Relaxed point defects in In2MgSiN4 (Pmn21)

Each is one defect in a periodic cell, named by the atoms that it adds and removes. Nearby atoms may have rearranged, and its site needn't be the most stable one. Unless it was free, the lattice is the bulk crystal's, which may come from another functional.

One interstitial N atom (In16Mg8N33Si8, charge -3), loosely relaxed in r2SCAN:
65
Lattice="6.7298 5.7163 -5.383 6.7298 -5.7163 -5.383 -6.7298 5.7163 -5.383" pbc="T T T"
N 6.732 4.821 -14.415
N 4.651 7.443 -13.871
In 5.01 3.99 -13.483
In 8.455 3.99 -13.482
N 3.28 6.627 -11.648
N 1.579 3.927 -11.358
N 6.732 0.668 -11.31
N 5.244 3.934 -11.309
N 8.22 3.935 -11.308
N 1.495 9.559 -11.258
In 5.015 1.84 -10.751
In 8.449 1.84 -10.751
Si 6.732 4.726 -10.775
Mg 3.358 4.795 -10.762
In 1.592 1.832 -10.661
In 1.569 7.413 -10.685
Si 0.002 4.502 -10.605
N 0.002 2.887 -9.551
N 6.732 -1.045 -9.044
N 6.732 4.702 -9.029
N 0.003 5.296 -9.022
N 3.455 -0.657 -8.74
N 10.009 -0.658 -8.741
N 3.348 5.067 -8.68
N 4.95 1.769 -8.588
N 8.513 1.769 -8.588
N 2.083 1.727 -8.491
N -1.923 7.596 -8.533
N 1.927 7.597 -8.533
Mg 0.003 1.112 -8.227
In -1.543 3.885 -8.203
In 1.549 3.886 -8.202
In 5.057 -1.904 -8.073
In 8.407 -1.903 -8.072
Mg 6.732 0.806 -8.119
Si -3.38 6.713 -8.051
Si 3.385 6.713 -8.051
Si 3.5 0.947 -8.016
Si 9.964 0.946 -8.016
In 5.022 3.856 -8.045
In 8.442 3.856 -8.045
Mg 0.002 6.852 -7.931
N 3.453 0.911 -6.265
N -3.408 6.678 -6.303
N 3.413 6.679 -6.303
N 6.731 0.493 -6.107
N 0.002 0.637 -6.065
N 5.155 -1.79 -5.976
N -1.474 3.928 -5.976
N 1.478 3.928 -5.976
N 5.24 3.842 -5.875
In -1.703 1.828 -5.488
In 1.707 1.828 -5.487
Mg 3.377 -0.921 -5.379
Si 0.002 4.702 -5.395
Si 6.732 4.685 -5.406
Mg -3.351 4.805 -5.436
Mg 3.356 4.805 -5.437
In 5.142 -3.884 -5.277
In 5.164 1.698 -5.303
N 3.387 -0.65 -3.298
N -1.864 1.743 -3.288
N 1.869 1.743 -3.287
Mg 0.002 0.856 -2.773
N 0.002 0.528 -0.753

One interstitial N atom (In16Mg8N33Si8, charge +2, atomic moments summing to 0.7 μB), loosely relaxed in r2SCAN:
65
Lattice="6.7298 5.7163 -5.383 6.7298 -5.7163 -5.383 -6.7298 5.7163 -5.383" pbc="T T T"
N 6.724 4.757 -14.396
In 5.047 3.879 -13.451
In 8.412 3.891 -13.456
Si 3.355 6.765 -13.437
N 10.098 0.993 -11.692
N 3.358 6.744 -11.702
N 6.667 0.701 -11.401
N 5.219 3.945 -11.304
N 8.205 3.946 -11.29
N 1.488 3.955 -11.281
N 1.509 9.659 -11.304
In 1.639 1.821 -10.834
In 8.391 1.852 -10.76
Si 6.697 4.703 -10.755
Mg 3.386 4.891 -10.845
In 1.654 7.575 -10.762
Si 0.04 10.435 -10.755
In 4.99 1.909 -10.744
N 6.695 -0.943 -9.037
N -0.056 4.794 -9.047
N 6.715 4.768 -9.017
N 3.343 -0.619 -8.712
N 10.11 -0.6 -8.663
N 3.384 5.118 -8.734
N -1.885 1.825 -8.612
N 1.855 1.789 -8.625
N 4.832 1.812 -8.595
N 8.589 1.807 -8.606
N -1.9 7.529 -8.613
N 1.853 7.516 -8.591
In 1.724 3.887 -8.475
In 4.993 -1.824 -8.091
In 8.427 -1.798 -8.101
Mg -0.019 0.9 -8.113
Mg 6.716 0.929 -8.091
Si 3.349 1.005 -8.081
In -1.739 3.913 -8.106
In 5.026 3.899 -8.071
In 8.415 3.901 -8.086
Mg -0.024 6.636 -8.114
Si -3.358 6.724 -8.051
Si 3.345 6.743 -8.062
N 3.381 0.935 -6.331
N -3.37 6.689 -6.316
N 1.182 4.117 -6.186
N 5.247 -1.767 -5.954
N -0.046 0.631 -6.031
N 6.721 0.669 -6.038
N 5.318 3.91 -5.931
N -1.596 3.955 -5.924
N 2.118 3.713 -5.537
In 5.083 -3.811 -5.392
Mg 3.409 -0.956 -5.43
Si 6.706 -0.95 -5.413
In 5.054 1.849 -5.39
In -1.687 1.853 -5.367
Mg -3.438 4.848 -5.394
Si -0.312 4.887 -5.321
Mg 3.765 5.008 -5.283
In 1.711 1.395 -5.218
N 3.337 -0.599 -3.362
N -1.891 1.81 -3.216
N 1.835 1.792 -3.154
Mg -0.063 0.886 -2.678
N -0.029 0.636 -0.626

One interstitial N atom (In16Mg8N33Si8, charge -2, atomic moments summing to 0.7 μB), loosely relaxed in r2SCAN:
65
Lattice="6.7298 5.7163 -5.383 6.7298 -5.7163 -5.383 -6.7298 5.7163 -5.383" pbc="T T T"
N 6.733 4.811 -14.399
N 4.668 7.426 -13.91
In 5.015 3.965 -13.473
In 8.45 3.965 -13.472
N 3.295 6.639 -11.663
N 1.562 3.929 -11.37
N 6.732 0.655 -11.33
N 5.243 3.932 -11.299
N 8.221 3.933 -11.298
N 1.489 9.598 -11.27
Si 6.732 4.728 -10.769
Mg 3.352 4.804 -10.775
In 5.032 1.837 -10.748
In 8.432 1.837 -10.748
In 1.633 1.853 -10.678
Si 0.002 4.534 -10.661
In 1.596 7.466 -10.721
N 0.002 2.99 -9.482
N 6.732 -1.039 -9.043
N 6.732 4.723 -9.02
N 0.001 5.184 -9.019
N 3.445 -0.671 -8.736
N 10.02 -0.67 -8.736
N 3.344 5.059 -8.69
N 4.945 1.763 -8.584
N 8.519 1.763 -8.584
N -1.898 7.567 -8.558
N 1.902 7.567 -8.558
N 2.066 1.71 -8.529
Mg 0.002 1.081 -8.202
In -1.616 3.845 -8.161
In 1.619 3.845 -8.161
In 5.053 -1.908 -8.091
In 8.412 -1.907 -8.091
Mg 6.732 0.804 -8.099
In 5.028 3.858 -8.058
In 8.436 3.859 -8.058
Si -3.366 6.705 -8.058
Si 3.37 6.704 -8.058
Si 3.489 0.936 -8.03
Si 9.975 0.937 -8.029
Mg 0.002 6.805 -7.948
N 3.439 0.923 -6.281
N -3.387 6.682 -6.312
N 3.391 6.682 -6.312
N 6.732 0.528 -6.062
N 0.003 0.637 -6.061
N 5.172 -1.788 -5.988
N -1.476 3.919 -5.967
N 1.481 3.919 -5.966
N 5.246 3.882 -5.887
In -1.695 1.818 -5.463
In 1.701 1.817 -5.462
Mg 3.383 -0.913 -5.393
Si 0.002 4.701 -5.395
Si 6.733 4.714 -5.385
Mg -3.353 4.814 -5.432
Mg 3.358 4.814 -5.432
In 5.101 -3.863 -5.294
In 5.137 1.75 -5.339
N 3.389 -0.656 -3.307
N -1.872 1.735 -3.275
N 1.876 1.736 -3.274
Mg 0.002 0.866 -2.738
N 0.002 0.596 -0.682

One interstitial Mg atom (In16Mg9N32Si8, charge +2), loosely relaxed in r2SCAN:
65
Lattice="6.7298 5.7163 -5.383 6.7298 -5.7163 -5.383 -6.7298 5.7163 -5.383" pbc="T T T"
N 6.766 4.716 -14.422
In 5.075 3.846 -13.524
In 8.435 3.833 -13.456
Si 3.356 6.684 -13.4
N 3.384 1.01 -11.691
N 3.302 6.612 -11.618
N 5.374 3.818 -11.373
N 1.508 9.847 -11.405
N 8.273 3.893 -11.28
N 1.502 3.971 -11.243
Mg 3.621 4.65 -10.966
In 1.664 7.862 -11.015
In 1.668 1.831 -10.759
Si 6.771 4.688 -10.781
In 5.095 1.784 -10.731
In 8.392 1.801 -10.724
Mg 1.739 5.691 -9.83
N 6.733 -0.994 -8.97
N 0.056 4.727 -9.013
N 6.704 4.746 -9.038
N 3.324 5.039 -8.754
N 3.366 -0.678 -8.7
N 10.106 -0.658 -8.66
N 1.874 7.429 -8.707
N 1.88 1.722 -8.602
N 4.862 1.755 -8.575
N -1.885 7.499 -8.619
N -1.891 1.776 -8.544
N 8.598 1.79 -8.528
In 8.452 3.947 -8.198
In 5.02 -1.881 -8.114
In 8.432 -1.865 -8.069
Mg 0.005 0.842 -8.102
Mg 6.726 0.848 -8.056
Si 3.37 0.951 -8.051
In 5.04 3.85 -8.08
Si -3.356 6.716 -8.052
In -1.684 3.873 -8.041
Mg -0.093 6.618 -8.018
Si 3.398 6.698 -8.048
In 1.695 3.717 -7.934
N 3.374 0.964 -6.309
N 3.339 6.647 -6.318
N 6.688 -5.017 -5.986
N 0.002 0.601 -6.033
N 0.018 6.305 -5.985
N 5.189 -1.833 -5.935
N 6.801 0.621 -5.924
N -1.483 3.897 -5.88
N 5.256 3.928 -5.922
N 1.5 3.873 -5.83
Si 6.622 -1.081 -5.415
Mg 3.379 -0.888 -5.416
In -1.662 1.792 -5.381
In 5.066 1.823 -5.385
Mg 3.366 4.801 -5.37
Si 6.717 4.782 -5.393
Mg -3.333 4.882 -5.402
In 5.007 -3.907 -5.34
In 1.666 1.765 -5.333
Si 0.008 4.683 -5.33
N 3.422 -0.624 -3.338
N -1.867 1.748 -3.215
N 1.864 1.758 -3.179
Mg -0.01 0.873 -2.685

One interstitial Si atom (In16Mg8N32Si9, charge +4), loosely relaxed in r2SCAN:
65
Lattice="6.7298 5.7163 -5.383 6.7298 -5.7163 -5.383 -6.7298 5.7163 -5.383" pbc="T T T"
N 6.71 4.895 -14.272
In 4.983 3.636 -13.627
In 8.452 3.881 -13.424
Mg 5.5 5.894 -12.423
N 3.569 6.723 -11.773
N 1.525 4.023 -11.383
N 5.3 4.028 -11.41
N 8.254 3.956 -11.275
N 1.498 9.661 -11.244
In 1.813 1.983 -11.071
In 5.101 1.893 -10.799
In 8.409 1.866 -10.789
Mg 3.375 4.853 -10.787
In 1.73 7.532 -10.814
Si 0.014 10.378 -10.731
Si 6.8 4.659 -10.622
Si 0.08 0.945 -9.151
N 6.744 -0.905 -9.07
N 0.038 4.764 -9.077
N 6.739 4.542 -8.905
N 3.307 -0.632 -8.766
N 10.201 -0.651 -8.707
N 1.643 1.702 -8.738
N 4.714 1.829 -8.665
N 3.369 5.093 -8.729
N -1.825 7.372 -8.747
N 1.893 7.536 -8.652
N -1.53 1.646 -8.645
N 8.74 1.809 -8.645
In 8.429 -1.768 -8.166
Mg 6.75 0.956 -8.177
In 5.037 -1.664 -8.099
Si 3.261 0.976 -8.136
Si 10.151 0.987 -8.149
In -1.616 3.871 -8.134
In 1.678 3.884 -8.122
Mg 0.048 6.587 -8.139
Si 3.339 6.716 -8.066
In 4.971 3.871 -8.023
In 8.496 3.857 -8.02
N 3.295 1.002 -6.401
N -3.273 6.696 -6.387
N 3.334 6.657 -6.324
N 6.793 0.678 -6.113
N 0.024 6.425 -6.052
N -1.476 4.016 -5.973
N 1.5 3.97 -5.962
N 5.244 -1.674 -5.949
N 5.255 3.937 -5.845
In 5.016 -3.745 -5.746
N 6.772 -4.977 -5.539
N -0.044 0.687 -5.53
In 5.07 1.77 -5.529
Si 6.765 -0.936 -5.427
Mg 3.348 -0.834 -5.405
In 1.679 1.91 -5.43
Si 0.02 4.791 -5.431
Mg 3.368 4.843 -5.414
Mg -3.35 4.885 -5.442
In -1.707 2.089 -5.19
N 3.389 -0.697 -3.331
Mg 0.033 0.863 -3.19
N 1.932 1.807 -3.216
N -1.863 1.853 -3.059
Si 3.411 0.944 -2.745

One interstitial In atom (In17Mg8N32Si8, charge +3), loosely relaxed in r2SCAN:
65
Lattice="6.7298 5.7163 -5.383 6.7298 -5.7163 -5.383 -6.7298 5.7163 -5.383" pbc="T T T"
N 6.697 4.732 -14.356
In 5.007 3.83 -13.496
In 8.407 3.849 -13.497
N 3.306 1.013 -11.697
N 3.348 6.673 -11.651
N 6.745 0.686 -11.386
N 1.295 3.786 -11.41
N 5.202 3.925 -11.267
N 8.221 3.888 -11.323
N 1.444 9.637 -11.274
In 3.09 4.659 -10.953
In 5.035 1.782 -10.761
Si 6.797 4.635 -10.794
In 1.59 7.559 -10.758
In 1.595 1.735 -10.707
In 8.406 1.814 -10.738
Si -0.048 10.407 -10.713
Mg 5.043 5.73 -9.71
N 6.646 -0.99 -9.041
N 0.019 4.741 -9.04
N 6.651 4.716 -9.003
N 3.325 -0.672 -8.715
N 3.387 5.04 -8.714
N 10.053 -0.66 -8.647
N 4.814 1.716 -8.609
N 1.829 1.759 -8.566
N 8.575 1.779 -8.571
N -1.892 7.46 -8.567
N 1.833 7.474 -8.603
N -1.909 1.794 -8.538
In 8.345 -1.883 -8.217
In -1.745 3.947 -8.197
In 4.982 -1.861 -8.068
Mg -0.049 0.849 -8.05
Mg 6.695 0.843 -8.104
Si 3.325 0.948 -8.054
Si 10.057 0.985 -8.057
Mg -0.018 6.588 -8.074
In 1.645 3.836 -8.031
In 8.397 3.869 -8.048
Si 3.294 6.73 -8.036
In 5.031 3.685 -7.913
N 3.318 0.951 -6.314
N 3.352 6.653 -6.315
N 6.702 0.603 -6.033
N -1.542 4.126 -6.027
N 5.158 -1.814 -5.895
N -0.139 0.615 -5.907
N 1.441 3.917 -5.892
N 5.193 3.866 -5.818
In -1.715 2.147 -5.626
Si 6.638 -1.014 -5.391
Mg 3.31 -0.898 -5.417
In 1.623 1.799 -5.394
Si -0.026 4.779 -5.394
Mg 3.334 4.806 -5.374
Mg -3.429 4.876 -5.412
In 5.028 -3.903 -5.344
In 5.015 1.752 -5.334
N 3.284 -0.629 -3.342
N -1.91 1.736 -3.307
N 1.86 1.774 -3.249
Si 3.327 0.993 -2.675
Mg 0.098 0.913 -2.601
N -0.069 0.595 -0.595

One interstitial In atom (In17Mg8N32Si8, charge +1), loosely relaxed in r2SCAN:
65
Lattice="6.7298 5.7163 -5.383 6.7298 -5.7163 -5.383 -6.7298 5.7163 -5.383" pbc="T T T"
N 6.677 4.848 -14.329
In 5.032 3.585 -13.695
In 8.449 3.971 -13.461
Mg 5.162 5.823 -12.59
N 10.11 1.025 -11.678
N 3.411 6.704 -11.716
N 6.742 0.696 -11.409
N 1.479 3.959 -11.357
N 5.248 4.026 -11.42
N 8.23 3.988 -11.295
N 1.493 9.676 -11.239
In 1.719 1.882 -10.927
In 8.395 1.895 -10.805
Si 0.025 4.75 -10.766
In 5.076 1.894 -10.75
Si 6.758 4.723 -10.709
Mg 3.291 4.814 -10.728
In 1.688 7.576 -10.727
Si 0.002 10.485 -10.74
N 6.753 -0.982 -9.029
N 6.714 4.736 -8.991
N 0.038 4.793 -9.029
N 2.397 2.072 -8.9
N 3.409 -0.58 -8.745
N 3.406 5.169 -8.696
N -1.844 7.317 -8.746
N 10.163 -0.613 -8.628
N -2.083 1.835 -8.636
N 5.078 1.804 -8.566
N 8.479 1.823 -8.629
N 1.898 7.576 -8.573
In 0.382 1.354 -8.28
In 8.447 -1.833 -8.115
Mg 6.789 0.842 -8.095
Si 3.554 1.053 -8.135
Si 9.909 1.079 -8.112
In -1.657 3.89 -8.107
In 1.743 3.968 -8.074
Mg 0.043 6.6 -8.098
In 5.055 -1.764 -8.034
In 5.018 3.904 -8.044
In 8.4 3.894 -8.037
Si 3.388 6.78 -8.032
N 3.359 0.993 -6.394
N -3.296 6.722 -6.393
N 6.805 0.652 -6.039
N 5.248 -1.731 -5.888
N -0.064 0.68 -5.914
N -1.474 4.02 -5.938
N 1.533 4.005 -5.897
N 5.241 3.947 -5.847
In 5.108 1.795 -5.523
In 5.091 -3.837 -5.38
Mg 3.366 -0.853 -5.398
In 1.685 1.899 -5.419
Si 0.021 4.782 -5.385
Mg -3.34 4.899 -5.434
Mg 3.386 4.905 -5.375
In -1.69 2.03 -5.264
N 3.337 -0.694 -3.325
N 1.908 1.785 -3.262
N -1.855 1.867 -3.158
Mg 0.002 0.904 -2.749
Si 3.374 0.934 -2.738
N 0.016 0.653 -0.667

One interstitial In atom (In17Mg8N32Si8, charge +2, atomic moments summing to 0.7 μB), loosely relaxed in r2SCAN:
65
Lattice="6.7298 5.7163 -5.383 6.7298 -5.7163 -5.383 -6.7298 5.7163 -5.383" pbc="T T T"
N 6.709 4.821 -14.348
In 5.054 3.59 -13.714
In 8.471 3.932 -13.468
Mg 5.079 5.757 -12.488
N 10.113 1.015 -11.683
N 3.417 6.72 -11.714
N 6.751 0.697 -11.421
N 1.486 3.962 -11.35
N 5.252 4.014 -11.409
N 8.24 3.982 -11.307
N 1.501 9.677 -11.263
In 1.726 1.896 -10.923
In 5.089 1.888 -10.774
In 8.401 1.892 -10.818
Si 0.025 4.747 -10.768
Si 0.016 10.48 -10.757
Si 6.775 4.723 -10.733
Mg 3.268 4.821 -10.709
In 1.683 7.583 -10.745
N 6.758 -0.948 -9.027
N 0.042 4.758 -9.028
N 6.723 4.775 -9.014
N 2.197 1.994 -8.794
N 3.396 -0.584 -8.744
N 3.409 5.153 -8.693
N -1.84 7.322 -8.741
N 10.193 -0.598 -8.623
N -1.953 1.821 -8.608
N 4.986 1.826 -8.596
N 8.535 1.841 -8.642
N 1.904 7.553 -8.59
In 0.3 1.202 -8.279
In 8.452 -1.798 -8.109
Mg 6.773 0.889 -8.116
Si 3.495 1.038 -8.111
Si 9.96 1.094 -8.116
In -1.671 3.93 -8.097
In 5.037 3.921 -8.051
In 8.403 3.914 -8.053
Mg 0.049 6.59 -8.114
In 5.062 -1.748 -8.042
In 1.743 3.982 -8.049
Si 3.394 6.771 -8.039
N 3.354 0.991 -6.375
N -3.298 6.729 -6.382
N -0.047 0.69 -5.997
N 6.8 0.652 -6.049
N 5.246 -1.726 -5.894
N 5.255 3.947 -5.86
N -1.469 4.026 -5.936
N 1.527 3.994 -5.893
In 5.105 1.796 -5.522
In 5.085 -3.822 -5.414
Mg 3.368 -0.853 -5.4
In 1.698 1.9 -5.395
Si 0.024 4.789 -5.383
Mg -3.343 4.901 -5.431
Mg 3.395 4.898 -5.376
In -1.68 2.043 -5.258
N 3.335 -0.675 -3.329
N 1.909 1.808 -3.243
N -1.849 1.869 -3.156
Mg 0.011 0.923 -2.727
Si 3.374 0.951 -2.731
N 0.024 0.668 -0.637

N in place of one Mg atom (In16Mg7N33Si8, charge +1), loosely relaxed in r2SCAN:
64
Lattice="6.7298 5.7163 -5.383 6.7298 -5.7163 -5.383 -6.7298 5.7163 -5.383" pbc="T T T"
N 6.699 4.731 -14.415
In 5.032 3.851 -13.402
In 8.407 3.958 -13.415
Si 3.363 6.598 -13.441
N 1.214 3.778 -11.372
N 5.523 3.769 -11.376
N 3.362 6.458 -11.355
N 1.482 9.637 -11.302
N 8.343 3.933 -11.232
In 1.675 1.83 -10.782
In 5.054 1.827 -10.782
In 8.409 1.82 -10.788
Si 6.81 4.685 -10.763
In 1.558 7.58 -10.726
N 3.36 5.281 -10.588
N 3.362 5.378 -9.246
N 6.758 -0.986 -9.031
N -0.003 4.765 -9.004
N 6.73 4.764 -9.006
N 10.093 -0.7 -8.694
N 3.364 -0.619 -8.713
N 1.881 1.792 -8.613
N 4.846 1.791 -8.613
N -1.887 7.491 -8.614
N 1.834 7.588 -8.585
N -1.911 1.741 -8.499
N 8.638 1.74 -8.501
In 5.052 3.857 -8.152
Si 3.363 6.897 -8.151
Mg -0.012 0.861 -8.101
Mg 6.739 0.861 -8.099
Si 3.364 1.001 -8.062
In -1.705 3.874 -8.074
In 1.673 3.856 -8.147
In 8.432 3.873 -8.076
Mg -0.032 6.62 -8.067
Si -3.366 6.704 -8.061
In 8.425 -1.865 -8.019
In 5.051 -1.76 -8.033
N 3.364 6.605 -6.431
N 3.364 0.982 -6.325
N -3.366 6.672 -6.318
N 0.028 0.614 -6.022
N 6.7 0.616 -6.021
N 1.512 3.927 -5.974
N 5.216 3.929 -5.977
N 0.016 6.341 -6.005
N 5.12 -1.785 -5.851
N -1.484 3.918 -5.917
In 5.048 -3.897 -5.403
Si 6.651 -1.029 -5.379
Mg 3.367 -0.846 -5.358
In 1.685 1.844 -5.383
In 5.042 1.847 -5.385
Si 0.019 4.718 -5.386
Si 6.709 4.72 -5.388
Mg -3.366 4.83 -5.395
Mg 3.364 4.796 -5.408
In -1.561 1.86 -5.344
N 3.364 -0.653 -3.293
N 1.883 1.774 -3.23
N -1.837 1.87 -3.203
Mg 0.028 0.902 -2.684
N -0.017 0.628 -0.621

N in place of one Mg atom (In16Mg7N33Si8, charge +3), loosely relaxed in r2SCAN:
64
Lattice="6.7298 5.7163 -5.383 6.7298 -5.7163 -5.383 -6.7298 5.7163 -5.383" pbc="T T T"
N 6.701 4.726 -14.409
In 5.022 3.85 -13.443
In 8.406 3.954 -13.439
N 1.309 3.832 -11.359
N 5.403 3.846 -11.356
N 3.37 6.396 -11.361
N 8.246 3.908 -11.26
N 1.49 9.641 -11.305
In 1.687 1.826 -10.784
In 5.037 1.827 -10.783
In 8.399 1.806 -10.768
Si 6.779 4.727 -10.744
In 1.538 7.597 -10.73
N 3.397 5.355 -10.541
N 3.386 5.349 -9.278
N 6.754 -0.987 -9.026
N 0.012 4.766 -9.004
N 6.714 4.766 -9.003
N 10.092 -0.696 -8.726
N 3.364 -0.635 -8.708
N 1.879 1.773 -8.619
N 4.845 1.776 -8.619
N -1.88 7.49 -8.603
N 1.844 7.564 -8.599
N -1.904 1.752 -8.504
N 8.635 1.752 -8.504
In 8.431 -1.864 -8.053
Mg -0.014 0.852 -8.097
Mg 6.74 0.857 -8.098
Si 10.096 0.894 -8.141
Si 3.363 0.988 -8.061
In 1.598 3.787 -8.083
In 5.111 3.798 -8.092
In -1.717 3.892 -8.082
In 8.439 3.89 -8.078
Mg -0.026 6.615 -8.065
Si -3.366 6.704 -8.066
Si 3.366 6.932 -8.109
In 5.052 -1.759 -8.049
N 3.366 6.619 -6.408
N 3.363 0.958 -6.324
N -3.366 6.667 -6.325
N 0.022 0.631 -6.015
N 6.708 0.624 -6.019
N 5.224 3.922 -5.951
N 0.005 6.354 -6.001
N 5.196 -1.805 -5.87
N -1.495 3.933 -5.926
N 1.501 3.927 -5.947
In 5.063 -3.908 -5.387
Si 6.677 -0.998 -5.366
Mg 3.361 -0.879 -5.392
In 1.698 1.834 -5.367
In 5.033 1.829 -5.371
Si 0.008 4.727 -5.379
Si 6.717 4.721 -5.381
Mg -3.368 4.832 -5.395
Mg 3.364 4.787 -5.426
In -1.533 1.894 -5.347
N 3.36 -0.648 -3.334
N 1.879 1.776 -3.22
N -1.843 1.852 -3.217
Mg 0.027 0.899 -2.681
N -0.008 0.631 -0.618

N in place of one Mg atom (In16Mg7N33Si8, charge -1), loosely relaxed in r2SCAN:
64
Lattice="6.7298 5.7163 -5.383 6.7298 -5.7163 -5.383 -6.7298 5.7163 -5.383" pbc="T T T"
N 6.723 4.753 -14.372
In 4.978 3.911 -13.442
In 8.422 3.914 -13.418
N 3.36 6.2 -11.862
N 3.362 0.985 -11.687
N 10.092 1.155 -11.595
N 1.195 3.805 -11.404
N 5.534 3.802 -11.404
N 3.357 5.022 -11.425
N 1.514 9.649 -11.256
N 8.326 4.011 -11.249
In 1.678 1.873 -10.766
In 5.046 1.873 -10.765
In 8.339 1.909 -10.753
Si 6.8 4.737 -10.756
In 1.743 7.539 -10.699
Si 0.001 10.436 -10.733
N 6.731 -0.964 -8.99
N 10.092 -0.653 -8.956
N -0.039 4.771 -9.005
N 6.763 4.77 -9.005
N 3.363 -0.611 -8.683
N -1.885 1.792 -8.55
N 1.867 1.796 -8.598
N 4.858 1.796 -8.598
N 8.608 1.792 -8.552
N -1.888 7.517 -8.599
N 1.867 7.519 -8.536
Si 10.091 0.919 -8.294
N 3.362 5.089 -8.261
In 8.477 -1.806 -8.061
Mg -0.003 0.888 -8.071
Mg 6.727 0.887 -8.071
Si 3.363 1.023 -8.051
In 1.677 3.896 -8.138
In 5.047 3.896 -8.137
Mg -0.021 6.622 -8.064
Si -3.368 6.733 -8.05
In 5.032 -1.803 -8.036
In -1.708 3.9 -8.029
In 8.432 3.9 -8.029
Si 3.362 6.757 -7.943
N 3.362 1.031 -6.305
N -0.046 0.671 -5.983
N 6.769 0.671 -5.982
N -0.011 6.353 -5.986
N 5.13 -1.706 -5.867
N -1.519 3.932 -5.873
N 1.434 3.922 -5.942
N 5.291 3.923 -5.942
Mg 3.362 4.865 -5.654
In 5.115 -3.809 -5.368
Si 6.655 -0.979 -5.373
Mg 3.363 -0.804 -5.351
In 1.646 1.879 -5.376
In 5.077 1.88 -5.377
Si -0.006 4.72 -5.351
Mg -3.367 4.855 -5.369
In -1.75 1.821 -5.317
N 3.362 -0.625 -3.276
N -1.873 1.801 -3.153
N 1.882 1.8 -3.216
Mg 0.014 0.905 -2.681
N 0.006 0.637 -0.603

N in place of one Mg atom (In16Mg7N33Si8, charge -3), loosely relaxed in r2SCAN:
64
Lattice="6.7298 5.7163 -5.383 6.7298 -5.7163 -5.383 -6.7298 5.7163 -5.383" pbc="T T T"
N 6.698 4.778 -14.437
In 5.004 3.917 -13.458
In 8.394 3.941 -13.469
N 3.346 7.165 -11.891
N 10.058 1.063 -11.608
N 5.75 3.662 -11.529
N 1.204 3.809 -11.408
N 8.47 3.985 -11.302
N 1.462 9.65 -11.281
In 1.683 1.886 -10.779
In 5.038 1.851 -10.773
In 8.323 1.905 -10.804
Si 6.941 4.65 -10.815
In 1.67 7.513 -10.752
In 4.767 6.509 -10.567
N 3.848 4.727 -9.751
N 6.87 4.757 -9.057
N 6.752 -0.952 -9.016
N -0.088 4.752 -9.045
N 3.337 -0.61 -8.744
N 10.094 -0.589 -8.737
N -1.865 1.806 -8.721
N 8.548 1.8 -8.683
N -1.91 7.534 -8.652
N 4.863 1.732 -8.6
N 1.853 1.79 -8.611
N 1.842 7.56 -8.574
N 3.258 5.134 -8.34
In 5.018 -1.858 -8.219
Si 10.078 1.08 -8.152
In 5.094 3.859 -8.235
Mg -0.052 0.9 -8.124
Mg 6.732 0.873 -8.102
Si 3.35 1.003 -8.069
In 1.613 3.88 -8.123
Mg -0.057 6.612 -8.095
In 8.452 -1.794 -8.047
In 8.487 3.855 -8.041
In -1.699 3.813 -7.933
Si 3.308 6.801 -7.935
N 3.321 1.035 -6.324
N -3.379 6.707 -6.337
N 0.006 0.558 -6.061
N 5.129 -1.715 -6.004
N 6.697 0.662 -6.015
N 5.241 3.962 -5.993
N 0.004 6.358 -6.034
N 1.468 3.937 -5.926
N -1.503 3.991 -5.843
In 5.096 -3.79 -5.467
Mg 3.352 4.861 -5.49
Si 6.629 -1.003 -5.422
Mg 3.434 -0.803 -5.364
In 1.565 1.868 -5.407
In 5.041 1.9 -5.432
Si -0.031 4.731 -5.385
Si 6.716 4.747 -5.411
Mg -3.354 4.804 -5.433
N 3.406 -0.638 -3.283
N -1.909 1.736 -3.161
N 1.879 1.806 -3.25
Mg 0.035 0.889 -2.716
Si 3.36 1.006 -2.702
N 0.009 0.654 -0.662

N in place of one Mg atom (In16Mg7N33Si8, charge +2, atomic moments summing to 0.7 μB), loosely relaxed in r2SCAN:
64
Lattice="6.7298 5.7163 -5.383 6.7298 -5.7163 -5.383 -6.7298 5.7163 -5.383" pbc="T T T"
N 6.703 4.734 -14.412
Si 3.364 6.6 -13.45
In 5.031 3.851 -13.43
In 8.409 3.952 -13.428
N 1.239 3.796 -11.377
N 5.475 3.804 -11.371
N 3.361 6.425 -11.357
N 1.489 9.642 -11.303
N 8.299 3.919 -11.243
In 1.684 1.812 -10.773
In 5.048 1.823 -10.776
In 8.411 1.807 -10.773
Si 6.806 4.711 -10.75
In 1.559 7.589 -10.729
N 3.353 5.278 -10.582
N 3.358 5.353 -9.253
N 6.755 -0.984 -9.027
N 0.007 4.767 -9.001
N 6.723 4.766 -9.004
N 10.095 -0.698 -8.702
N 3.364 -0.621 -8.71
N 1.882 1.794 -8.612
N 4.846 1.792 -8.613
N -1.882 7.492 -8.612
N 1.837 7.579 -8.592
N -1.909 1.743 -8.494
N 8.637 1.743 -8.494
In 8.431 -1.866 -8.058
Mg -0.008 0.862 -8.095
Mg 6.736 0.863 -8.097
Si 3.365 1 -8.06
In 1.665 3.847 -8.123
In 5.064 3.845 -8.129
In -1.707 3.878 -8.073
In 8.436 3.879 -8.076
Mg -0.025 6.621 -8.065
Si -3.364 6.704 -8.067
Si 3.364 6.898 -8.149
In 5.047 -1.766 -8.049
N 3.363 6.605 -6.429
N 3.365 0.97 -6.323
N -3.364 6.673 -6.323
N 0.024 0.622 -6.017
N 6.705 0.625 -6.017
N 1.508 3.931 -5.963
N 5.222 3.933 -5.967
N 0.01 6.351 -6
N 5.167 -1.801 -5.862
N -1.488 3.922 -5.918
In 5.044 -3.913 -5.389
Si 6.647 -0.997 -5.361
Mg 3.366 -0.864 -5.377
In 1.688 1.843 -5.383
In 5.038 1.848 -5.382
Si 0.013 4.721 -5.384
Si 6.716 4.722 -5.386
Mg -3.364 4.83 -5.396
Mg 3.365 4.795 -5.413
In -1.562 1.867 -5.347
N 3.366 -0.651 -3.312
N 1.881 1.774 -3.228
N -1.839 1.862 -3.209
Mg 0.023 0.902 -2.686
N -0.012 0.636 -0.619
